Relaxed structures: P3121 AlPO4(10-10) on Pca21 ZrO2(210)

1 cell of AlPO4(10-10) on 1 of ZrO2(210), with [1-210] along [001]; the film is strained by +4.9% and +4.0% in the plane and −3.2% along its normal. The learned potential PET-MAD placed the film on the substrate, for up to three pairs of terminations. DFT then relaxed up to 6 Å on each side of the interface, with the rest of the substrate held and the rest of the film rigid, and the same atoms of each slab alone.

The interface (15 Al, 124 O, 15 P and 32 Zr atoms), relaxed in r2SCAN+rVV10:
186
Lattice="5.0854 0 0 0 11.4182 0 0 0 56" pbc="T T F"
O 1.183 0.812 7.075
O 0.908 6.383 7.092
Zr 0.156 10.696 7.746
Zr 2.077 5.038 7.909
O 1.365 9.082 7.883
O 0.933 3.413 8.062
O 3.963 8.962 8.06
O 3.45 3.358 8.156
O 3.495 0.03 8.468
Zr 2.285 1.734 8.51
Zr 0.126 7.461 8.615
O 3.485 6.183 8.803
Zr 2.652 9.583 9.488
O 0.988 5.552 9.62
O 0.963 10.987 9.564
Zr 4.877 3.674 9.761
O 1.147 2.076 10.199
O 1.335 8.084 10.313
O 3.71 1.989 10.414
O 3.888 8.02 10.511
O 3.226 4.455 10.823
Zr 2.62 6.39 10.851
O 3.323 10.703 11.125
Zr 5.037 0.492 11.157
Zr 2.471 2.771 11.925
O 0.657 3.892 11.85
Zr 0.025 8.291 12.192
O 0.736 10.186 12.196
O 1.272 6.563 12.505
O 1.272 1.2 12.685
O 3.814 6.478 12.669
O 3.814 1.115 12.848
O 3.252 8.909 13.131
Zr 2.551 10.823 13.157
Zr 0.008 4.964 13.445
O 3.252 3.834 13.461
Zr 2.551 7.206 14.246
O 0.709 8.336 14.23
Zr 0.008 1.347 14.534
O 0.709 3.261 14.56
O 1.272 11.055 14.843
O 1.272 5.692 15.023
O 3.814 10.97 15.007
O 3.814 5.607 15.187
O 3.252 1.983 15.469
Zr 2.551 3.897 15.496
O 3.252 8.326 15.799
Zr 0.008 9.456 15.783
Zr 2.551 0.28 16.585
O 0.709 1.41 16.569
Zr 0.008 5.839 16.872
O 0.709 7.753 16.899
O 1.272 4.129 17.181
O 3.814 4.044 17.345
O 1.272 10.184 17.361
O 3.814 10.099 17.525
O 3.252 6.475 17.807
Zr 2.551 8.389 17.834
O 3.252 1.4 18.137
Zr 0.008 2.53 18.121
Zr 2.551 4.772 18.923
O 0.709 5.902 18.907
O 0.709 0.827 19.237
Zr 0.008 10.331 19.21
O 1.272 8.621 19.519
O 1.272 3.258 19.699
O 3.814 8.536 19.683
O 3.81 3.158 19.896
Zr 2.551 1.458 20.195
O 3.268 10.972 20.193
Zr 5.051 6.988 20.433
O 3.229 5.852 20.491
Zr 2.519 9.28 21.252
O 0.724 10.415 21.291
Zr 0.064 3.355 21.535
O 0.719 5.285 21.518
O 1.31 1.691 21.849
O 1.199 7.782 21.961
O 3.853 1.621 22.084
O 3.738 7.666 22.145
Zr 2.423 6.015 22.564
O 3.508 4.162 22.722
Zr 0.008 0.106 22.913
O 3.363 10.171 22.94
O 0.905 3.519 23.539
Zr 2.626 2.288 23.734
Zr 4.931 7.946 23.775
O 1.016 6.363 24.043
O 0.844 9.724 24.053
O 1.332 0.79 24.316
O 3.6 6.322 24.3
O 3.823 0.645 24.564
Zr 4.688 4.645 24.57
Zr 2.534 10.581 24.86
O 3.404 3.328 25.239
O 3.57 8.844 25.332
O 0.858 4.881 26.273
O 0.337 7.384 26.486
Al 3.765 7.927 26.757
P 1.183 6.182 26.933
O 2.664 6.567 26.979
O 2.152 10.496 27.284
O 3.787 8.876 28.274
O 0.776 5.977 28.428
P 2.833 10.06 28.547
O 3.601 11.22 29.239
Al 1.804 5.522 29.657
O 1.85 9.52 29.683
O 3.412 6.202 29.764
O 1.712 3.874 30.121
O 0.387 1.766 30.532
Al 4.066 0.696 30.641
O 0.658 6.977 30.765
P 1.518 2.648 31.043
P 4.192 6.654 31.002
Al 1.782 8.502 31.065
O 2.802 1.84 31.153
O 3.415 7.854 31.553
O 4.197 5.442 31.931
O 4.388 10.869 31.869
O 1.174 3.272 32.414
O 1.055 9.154 32.519
Al 0.203 4.612 32.997
P 0.183 10.319 32.997
O 1.05 0.07 33.474
O 1.171 5.953 33.582
O 4.37 9.761 34.1
O 4.282 3.853 34.202
O 3.242 1.601 34.702
O 3.058 7.154 34.7
Al 1.677 0.83 34.912
P 1.673 6.536 34.904
P 4.214 2.685 35.193
Al 4.219 8.388 35.184
O 0.512 2.061 35.397
O 0.701 7.619 35.397
O 1.739 5.364 35.892
O 1.829 10.874 35.994
O 3.716 3.272 36.516
O 3.598 9.154 36.621
Al 2.745 4.612 37.1
P 2.726 10.319 37.1
O 3.593 0.07 37.576
O 3.714 5.953 37.684
O 1.828 9.761 38.203
O 1.74 3.853 38.304
O 0.699 1.601 38.804
O 0.516 7.154 38.802
Al 4.22 0.83 39.015
P 4.216 6.536 39.007
P 1.671 2.685 39.295
Al 1.676 8.388 39.286
O 3.055 2.061 39.499
O 3.244 7.619 39.499
O 4.282 5.364 39.994
O 4.372 10.874 40.097
O 1.174 3.272 40.618
O 1.055 9.154 40.723
Al 0.203 4.612 41.202
P 0.183 10.319 41.202
O 1.05 0.07 41.678
O 1.171 5.953 41.786
O 4.386 9.796 42.332
O 4.29 3.885 42.448
O 3.24 1.621 42.792
O 2.938 7.34 42.854
Al 1.696 0.779 43.124
P 1.624 6.624 43.09
P 4.222 2.644 43.338
Al 4.138 8.497 43.48
O 0.545 2.095 43.589
O 0.532 7.528 43.635
O 1.878 5.48 44.127
O 1.884 10.934 44.247
O 3.664 3.144 44.721
O 3.513 9.172 44.923
Al 2.388 4.236 45.144
P 2.77 10.436 45.448
O 3.901 0.133 45.525
Al 4.257 1.319 46.676
O 0.797 1.795 46.732
O 1.754 4.053 46.681
O 2.035 10.258 46.699
O 3.094 2.163 47.572
P 1.658 2.761 47.629
O 1.112 3.064 48.938

The strained slab of P3121 AlPO4(10-10) alone (15 Al, 60 O and 15 P atoms), relaxed in r2SCAN+rVV10:
90
Lattice="5.0854 0 0 0 11.4182 0 0 0 38.4" pbc="T T F"
O 1.116 5.912 7.442
P 1.255 6.709 8.644
O 0.373 8.003 8.734
O 2.707 7.153 9.021
Al 3.891 8.342 9.318
O 2.9 9.89 9.45
O 0.841 5.9 9.982
P 3.14 9.975 10.956
O 4.193 8.85 11.119
Al 1.68 5.558 11.381
O 3.578 11.385 11.358
O 3.316 6.157 11.674
O 1.916 9.593 11.849
O 1.55 3.985 12.092
O 0.453 1.773 12.553
O 0.539 6.962 12.63
Al 4.062 0.855 12.756
P 4.076 6.607 12.921
P 1.495 2.772 13.04
Al 1.649 8.435 13.103
O 2.852 2.081 13.155
O 3.259 7.731 13.568
O 4.156 5.395 13.847
O 4.302 10.943 13.904
O 1.099 3.321 14.423
O 0.981 9.203 14.528
Al 0.128 4.66 15.007
P 0.109 10.368 15.007
O 0.975 0.119 15.483
O 1.096 6.001 15.591
O 4.296 9.81 16.11
O 4.207 3.902 16.212
O 3.168 1.649 16.712
O 2.984 7.203 16.709
Al 1.602 0.879 16.922
P 1.598 6.585 16.914
P 4.139 2.733 17.203
Al 4.144 8.436 17.193
O 0.438 2.11 17.407
O 0.626 7.668 17.407
O 1.665 5.412 17.901
O 1.754 10.923 18.004
O 3.642 3.321 18.526
O 3.523 9.203 18.631
Al 2.671 4.66 19.109
P 2.651 10.368 19.109
O 3.518 0.119 19.585
O 3.639 6.001 19.693
O 1.753 9.81 20.212
O 1.665 3.902 20.314
O 0.625 1.649 20.814
O 0.441 7.203 20.812
Al 4.145 0.879 21.024
P 4.141 6.585 21.016
P 1.596 2.733 21.305
Al 1.602 8.436 21.296
O 2.98 2.11 21.509
O 3.169 7.668 21.509
O 4.207 5.412 22.003
O 4.297 10.923 22.106
O 1.099 3.321 22.628
O 0.981 9.203 22.733
Al 0.128 4.66 23.211
P 0.109 10.368 23.211
O 0.975 0.119 23.688
O 1.096 6.001 23.796
O 4.311 9.845 24.342
O 4.215 3.934 24.457
O 3.165 1.669 24.801
O 2.864 7.388 24.864
Al 1.622 0.828 25.134
P 1.55 6.672 25.1
P 4.147 2.693 25.348
Al 4.064 8.546 25.49
O 0.47 2.143 25.599
O 0.458 7.577 25.645
O 1.803 5.529 26.136
O 1.81 10.983 26.257
O 3.589 3.192 26.731
O 3.439 9.221 26.933
Al 2.314 4.285 27.154
O 3.827 0.182 27.535
P 2.695 10.485 27.458
Al 4.182 1.367 28.686
O 0.723 1.843 28.741
O 1.679 4.101 28.69
O 1.961 10.307 28.709
O 3.019 2.211 29.581
P 1.583 2.81 29.638
O 1.038 3.112 30.948
